Relaxed structures from a DFT study of SiH3SiHSiH3 adsorbed on Si-terminated NiSi2(111)

They can include metastable forms and reference structures, such as a clean host or a free molecule. Learned potentials proposed many of the starting structures, and made any amorphous part.

A slab (H7Ni36Si75), relaxed in rev-vdW-DF2 with the first 54 atoms held:
118
Lattice="11.5344 0 0 -5.7672 9.9891 0 0 0 30" pbc="T T F"
Si 0 2.22 6
Si 3.845 2.22 6
Si 7.69 2.22 6
Si -1.922 5.55 6
Si 1.922 5.55 6
Si 5.767 5.55 6
Si -3.845 8.879 6
Si 0 8.879 6
Si 3.845 8.879 6
Ni 1.922 1.11 6.785
Ni 5.767 1.11 6.785
Ni 9.612 1.11 6.785
Ni 0 4.44 6.785
Ni 3.845 4.44 6.785
Ni 7.69 4.44 6.785
Ni -1.922 7.769 6.785
Ni 1.922 7.769 6.785
Ni 5.767 7.769 6.785
Si 0 0 7.57
Si 3.845 0 7.57
Si 7.69 0 7.57
Si -1.922 3.33 7.57
Si 1.922 3.33 7.57
Si 5.767 3.33 7.57
Si -3.845 6.659 7.57
Si 0 6.659 7.57
Si 3.845 6.659 7.57
Si 1.922 1.11 9.139
Si 5.767 1.11 9.139
Si 9.612 1.11 9.139
Si 0 4.44 9.139
Si 3.845 4.44 9.139
Si 7.69 4.44 9.139
Si -1.922 7.769 9.139
Si 1.922 7.769 9.139
Si 5.767 7.769 9.139
Ni 0 0 9.924
Ni 3.845 0 9.924
Ni 7.69 0 9.924
Ni -1.922 3.33 9.924
Ni 1.922 3.33 9.924
Ni 5.767 3.33 9.924
Ni -3.845 6.659 9.924
Ni 0 6.659 9.924
Ni 3.845 6.659 9.924
Si 0 2.22 10.709
Si 3.845 2.22 10.709
Si 7.69 2.22 10.709
Si -1.922 5.55 10.709
Si 1.922 5.55 10.709
Si 5.767 5.55 10.709
Si -3.845 8.879 10.709
Si 0 8.879 10.709
Si 3.845 8.879 10.709
Si -1.891 3.309 12.274
Si 1.956 3.313 12.263
Si 5.803 3.31 12.273
Si -3.811 6.639 12.276
Si 0.033 6.642 12.274
Si 3.878 6.642 12.274
Si -5.736 9.97 12.274
Si -1.887 9.969 12.274
Si 1.956 9.969 12.277
Ni 0.042 2.205 13.055
Ni 3.876 2.204 13.054
Ni 7.726 2.197 13.071
Ni -1.883 5.526 13.061
Ni 1.958 5.524 13.058
Ni 5.8 5.526 13.061
Ni -3.809 8.863 13.059
Ni 0.038 8.859 13.069
Ni 3.88 8.859 13.069
Si 5.799 1.091 13.835
Si 9.657 1.091 13.836
Si 1.961 7.742 13.842
Si 1.961 1.09 13.851
Si 0.039 4.418 13.855
Si 3.882 4.418 13.854
Si 7.728 4.42 13.855
Si -1.887 7.744 13.852
Si 5.809 7.745 13.85
Si 0.057 2.192 15.433
Si 3.898 2.192 15.43
Si -1.865 5.512 15.446
Si 1.979 5.518 15.436
Si 5.821 5.511 15.445
Si -3.788 8.849 15.44
Si 7.746 2.188 15.468
Si 0.054 8.843 15.465
Si 3.906 8.843 15.463
Ni 5.807 1.084 16.121
Ni 9.684 1.083 16.122
Ni 1.981 7.726 16.135
Ni 1.978 1.081 16.159
Ni 0.059 4.408 16.165
Ni 3.898 4.407 16.164
Ni 7.746 4.411 16.164
Ni -1.873 7.731 16.161
Ni 5.832 7.73 16.157
Si -1.865 3.286 16.899
Si 1.978 3.297 16.87
Si 5.819 3.287 16.898
Si -3.789 6.626 16.88
Si 0.064 6.632 16.892
Si 3.892 6.631 16.894
Si -5.715 9.962 16.88
Si -1.864 9.965 16.882
Si 1.979 9.956 16.901
Si 7.73 0.164 19.246
H 7.599 1.638 19.521
H -1.155 9.489 19.742
H 4.262 7.998 19.753
H 10.87 0.284 19.948
H 0.289 7.555 20.032
Si 3.946 9.374 20.244
Si 0.168 9.027 20.267
H 0.219 9.283 21.739
H 3.749 9.316 21.725

A slab (H7Ni36Si75), relaxed in rev-vdW-DF2 with the first 54 atoms held:
118
Lattice="11.5344 0 0 -5.7672 9.9891 0 0 0 30" pbc="T T F"
Si 0 2.22 6
Si 3.845 2.22 6
Si 7.69 2.22 6
Si -1.922 5.55 6
Si 1.922 5.55 6
Si 5.767 5.55 6
Si -3.845 8.879 6
Si 0 8.879 6
Si 3.845 8.879 6
Ni 1.922 1.11 6.785
Ni 5.767 1.11 6.785
Ni 9.612 1.11 6.785
Ni 0 4.44 6.785
Ni 3.845 4.44 6.785
Ni 7.69 4.44 6.785
Ni -1.922 7.769 6.785
Ni 1.922 7.769 6.785
Ni 5.767 7.769 6.785
Si 0 0 7.57
Si 3.845 0 7.57
Si 7.69 0 7.57
Si -1.922 3.33 7.57
Si 1.922 3.33 7.57
Si 5.767 3.33 7.57
Si -3.845 6.659 7.57
Si 0 6.659 7.57
Si 3.845 6.659 7.57
Si 1.922 1.11 9.139
Si 5.767 1.11 9.139
Si 9.612 1.11 9.139
Si 0 4.44 9.139
Si 3.845 4.44 9.139
Si 7.69 4.44 9.139
Si -1.922 7.769 9.139
Si 1.922 7.769 9.139
Si 5.767 7.769 9.139
Ni 0 0 9.924
Ni 3.845 0 9.924
Ni 7.69 0 9.924
Ni -1.922 3.33 9.924
Ni 1.922 3.33 9.924
Ni 5.767 3.33 9.924
Ni -3.845 6.659 9.924
Ni 0 6.659 9.924
Ni 3.845 6.659 9.924
Si 0 2.22 10.709
Si 3.845 2.22 10.709
Si 7.69 2.22 10.709
Si -1.922 5.55 10.709
Si 1.922 5.55 10.709
Si 5.767 5.55 10.709
Si -3.845 8.879 10.709
Si 0 8.879 10.709
Si 3.845 8.879 10.709
Si -1.89 3.309 12.274
Si 1.957 3.308 12.274
Si 5.801 3.31 12.277
Si -3.813 6.638 12.274
Si 0.035 6.639 12.263
Si 3.88 6.64 12.274
Si -5.734 9.97 12.276
Si -1.888 9.972 12.274
Si 1.956 9.972 12.274
Ni 0.035 2.203 13.062
Ni 3.882 2.2 13.069
Ni 7.725 2.199 13.07
Ni -1.879 5.532 13.055
Ni 1.955 5.531 13.057
Ni 5.803 5.527 13.069
Ni -3.805 8.856 13.059
Ni 0.037 8.85 13.055
Ni 3.877 8.857 13.062
Si 5.806 1.08 13.836
Si 3.879 4.42 13.841
Si 7.735 4.421 13.836
Si 1.957 1.086 13.853
Si 9.652 1.086 13.855
Si 0.039 4.418 13.854
Si -1.883 7.746 13.851
Si 1.96 7.746 13.854
Si 5.805 7.751 13.852
Si 0.053 2.192 15.446
Si -1.863 5.516 15.431
Si 1.977 5.518 15.434
Si -3.788 8.846 15.441
Si 0.059 8.844 15.431
Si 3.896 8.847 15.446
Si 3.896 2.186 15.465
Si 7.747 2.187 15.466
Si 5.822 5.521 15.465
Ni 5.822 1.061 16.122
Ni 3.889 4.414 16.132
Ni 7.759 4.416 16.123
Ni 1.971 1.074 16.162
Ni 9.672 1.075 16.163
Ni 0.057 4.41 16.164
Ni -1.864 7.735 16.159
Ni 1.977 7.735 16.164
Ni 5.822 7.745 16.162
Si -1.876 3.306 16.897
Si 1.984 3.304 16.893
Si 5.821 3.298 16.902
Si -3.786 6.621 16.881
Si 0.054 6.628 16.869
Si 3.898 6.619 16.893
Si -5.713 9.958 16.881
Si -1.86 9.957 16.881
Si 1.966 9.961 16.897
Si 5.962 3.216 19.249
H 7.244 2.481 19.54
H 4.138 0.62 19.826
H 7.292 6.093 19.842
H 2.883 2.7 19.914
H 4.862 6.142 19.895
Si 4.185 2.05 20.259
Si 6.07 5.338 20.258
H 4.366 2.1 21.742
H 6.096 5.16 21.743

A slab (H7Ni36Si75), relaxed in rev-vdW-DF2 with the first 54 atoms held:
118
Lattice="11.5344 0 0 -5.7672 9.9891 0 0 0 30" pbc="T T F"
Si 0 2.22 6
Si 3.845 2.22 6
Si 7.69 2.22 6
Si -1.922 5.55 6
Si 1.922 5.55 6
Si 5.767 5.55 6
Si -3.845 8.879 6
Si 0 8.879 6
Si 3.845 8.879 6
Ni 1.922 1.11 6.785
Ni 5.767 1.11 6.785
Ni 9.612 1.11 6.785
Ni 0 4.44 6.785
Ni 3.845 4.44 6.785
Ni 7.69 4.44 6.785
Ni -1.922 7.769 6.785
Ni 1.922 7.769 6.785
Ni 5.767 7.769 6.785
Si 0 0 7.57
Si 3.845 0 7.57
Si 7.69 0 7.57
Si -1.922 3.33 7.57
Si 1.922 3.33 7.57
Si 5.767 3.33 7.57
Si -3.845 6.659 7.57
Si 0 6.659 7.57
Si 3.845 6.659 7.57
Si 1.922 1.11 9.139
Si 5.767 1.11 9.139
Si 9.612 1.11 9.139
Si 0 4.44 9.139
Si 3.845 4.44 9.139
Si 7.69 4.44 9.139
Si -1.922 7.769 9.139
Si 1.922 7.769 9.139
Si 5.767 7.769 9.139
Ni 0 0 9.924
Ni 3.845 0 9.924
Ni 7.69 0 9.924
Ni -1.922 3.33 9.924
Ni 1.922 3.33 9.924
Ni 5.767 3.33 9.924
Ni -3.845 6.659 9.924
Ni 0 6.659 9.924
Ni 3.845 6.659 9.924
Si 0 2.22 10.709
Si 3.845 2.22 10.709
Si 7.69 2.22 10.709
Si -1.922 5.55 10.709
Si 1.922 5.55 10.709
Si 5.767 5.55 10.709
Si -3.845 8.879 10.709
Si 0 8.879 10.709
Si 3.845 8.879 10.709
Si -1.887 3.311 12.273
Si 1.951 3.307 12.277
Si 5.805 3.308 12.273
Si -3.816 6.643 12.267
Si 0.035 6.639 12.265
Si 3.879 6.646 12.278
Si -5.739 9.972 12.273
Si -1.894 9.972 12.267
Si 1.957 9.968 12.273
Ni 0.028 2.196 13.082
Ni 3.883 2.199 13.063
Ni 7.733 2.195 13.069
Ni -1.889 5.538 13.05
Ni 1.958 5.529 13.061
Ni 5.804 5.526 13.063
Ni -3.812 8.86 13.062
Ni 0.027 8.856 13.05
Ni 3.88 8.867 13.083
Si 5.808 1.084 13.845
Si 0.035 4.42 13.844
Si 7.732 4.417 13.845
Si 1.956 7.749 13.845
Si -1.889 7.75 13.848
Si 1.962 1.088 13.851
Si 9.649 1.088 13.896
Si 3.883 4.417 13.854
Si 5.806 7.745 13.851
Si 3.906 2.185 15.444
Si 7.739 2.191 15.438
Si -1.863 5.544 15.416
Si 1.983 5.515 15.438
Si 5.828 5.514 15.444
Si -3.788 8.846 15.437
Si 0.036 8.831 15.416
Si 0.046 2.178 15.468
Si 3.904 8.86 15.468
Ni 5.829 1.068 16.146
Ni 0.057 4.411 16.144
Ni 7.757 4.408 16.146
Ni 1.976 7.734 16.144
Ni 1.976 1.076 16.152
Ni 3.909 4.402 16.156
Ni -1.871 7.74 16.161
Ni 5.824 7.74 16.152
Ni 9.65 1.088 16.273
Si 1.991 3.303 16.891
Si 5.83 3.294 16.915
Si -1.858 3.358 16.88
Si -3.792 6.627 16.884
Si 0.057 6.627 16.89
Si 3.902 6.614 16.891
Si -5.679 9.938 16.943
Si 1.929 9.919 16.882
Si -1.867 9.96 16.884
Si 9.308 1.29 18.627
H 8.014 2.03 18.917
H 0.725 2.53 19.248
H 3.948 8.099 19.229
Si -0.626 2.542 19.889
Si 3.282 9.263 19.889
H -1.07 3.958 20.069
H 1.836 8.946 20.099
H -0.521 1.897 21.235
H 3.924 9.486 21.223

A slab (H7Ni36Si75), relaxed in rev-vdW-DF2 with the first 54 atoms held:
118
Lattice="11.5344 0 0 -5.7672 9.9891 0 0 0 30" pbc="T T F"
Si 0 2.22 6
Si 3.845 2.22 6
Si 7.69 2.22 6
Si -1.922 5.55 6
Si 1.922 5.55 6
Si 5.767 5.55 6
Si -3.845 8.879 6
Si 0 8.879 6
Si 3.845 8.879 6
Ni 1.922 1.11 6.785
Ni 5.767 1.11 6.785
Ni 9.612 1.11 6.785
Ni 0 4.44 6.785
Ni 3.845 4.44 6.785
Ni 7.69 4.44 6.785
Ni -1.922 7.769 6.785
Ni 1.922 7.769 6.785
Ni 5.767 7.769 6.785
Si 0 0 7.57
Si 3.845 0 7.57
Si 7.69 0 7.57
Si -1.922 3.33 7.57
Si 1.922 3.33 7.57
Si 5.767 3.33 7.57
Si -3.845 6.659 7.57
Si 0 6.659 7.57
Si 3.845 6.659 7.57
Si 1.922 1.11 9.139
Si 5.767 1.11 9.139
Si 9.612 1.11 9.139
Si 0 4.44 9.139
Si 3.845 4.44 9.139
Si 7.69 4.44 9.139
Si -1.922 7.769 9.139
Si 1.922 7.769 9.139
Si 5.767 7.769 9.139
Ni 0 0 9.924
Ni 3.845 0 9.924
Ni 7.69 0 9.924
Ni -1.922 3.33 9.924
Ni 1.922 3.33 9.924
Ni 5.767 3.33 9.924
Ni -3.845 6.659 9.924
Ni 0 6.659 9.924
Ni 3.845 6.659 9.924
Si 0 2.22 10.709
Si 3.845 2.22 10.709
Si 7.69 2.22 10.709
Si -1.922 5.55 10.709
Si 1.922 5.55 10.709
Si 5.767 5.55 10.709
Si -3.845 8.879 10.709
Si 0 8.879 10.709
Si 3.845 8.879 10.709
Si -1.893 3.314 12.273
Si 1.95 3.313 12.268
Si 5.8 3.311 12.272
Si -3.809 6.639 12.272
Si 0.028 6.636 12.28
Si 3.881 6.638 12.273
Si -5.738 9.971 12.266
Si -1.889 9.967 12.265
Si 1.956 9.975 12.275
Ni 3.87 2.195 13.046
Ni 0.033 2.199 13.062
Ni 7.725 2.208 13.079
Ni -1.895 5.524 13.087
Ni 1.961 5.528 13.066
Ni 5.81 5.527 13.069
Ni -3.812 8.864 13.053
Ni 0.036 8.86 13.06
Ni 3.881 8.857 13.062
Si 1.955 1.088 13.847
Si 5.801 1.09 13.841
Si 9.65 1.085 13.849
Si 3.886 4.412 13.845
Si 5.807 7.748 13.846
Si -1.887 7.751 13.846
Si 0.039 4.417 13.853
Si 7.725 4.419 13.897
Si 1.961 7.748 13.854
Si 0.056 2.186 15.436
Si 3.867 2.165 15.409
Si 1.982 5.515 15.449
Si 5.819 5.526 15.439
Si 0.061 8.843 15.438
Si 3.903 8.842 15.442
Si -3.788 8.861 15.421
Si 7.746 2.195 15.456
Si -1.882 5.511 15.478
Ni 5.817 1.077 16.142
Ni 3.907 4.391 16.146
Ni -1.863 7.744 16.142
Ni 5.828 7.735 16.147
Ni 1.967 1.074 16.161
Ni 9.662 1.079 16.153
Ni 0.054 4.405 16.153
Ni 1.987 7.733 16.157
Ni 7.721 4.409 16.276
Si -1.832 3.273 16.926
Si 1.978 3.296 16.888
Si 5.777 3.257 16.855
Si 0.066 6.634 16.9
Si 3.904 6.621 16.916
Si -3.779 6.696 16.916
Si 1.975 9.944 16.89
Si -5.72 9.953 16.882
Si -1.868 9.96 16.886
Si 7.311 4.477 18.622
H 6.168 5.406 18.971
H -1.358 5.953 19.212
H 7.545 1.351 19.458
H 5.272 2.162 19.826
Si 6.72 2.523 19.884
Si -2.358 5.118 19.946
H -1.683 3.887 20.459
H -2.898 5.895 21.105
H 7.066 2.866 21.303
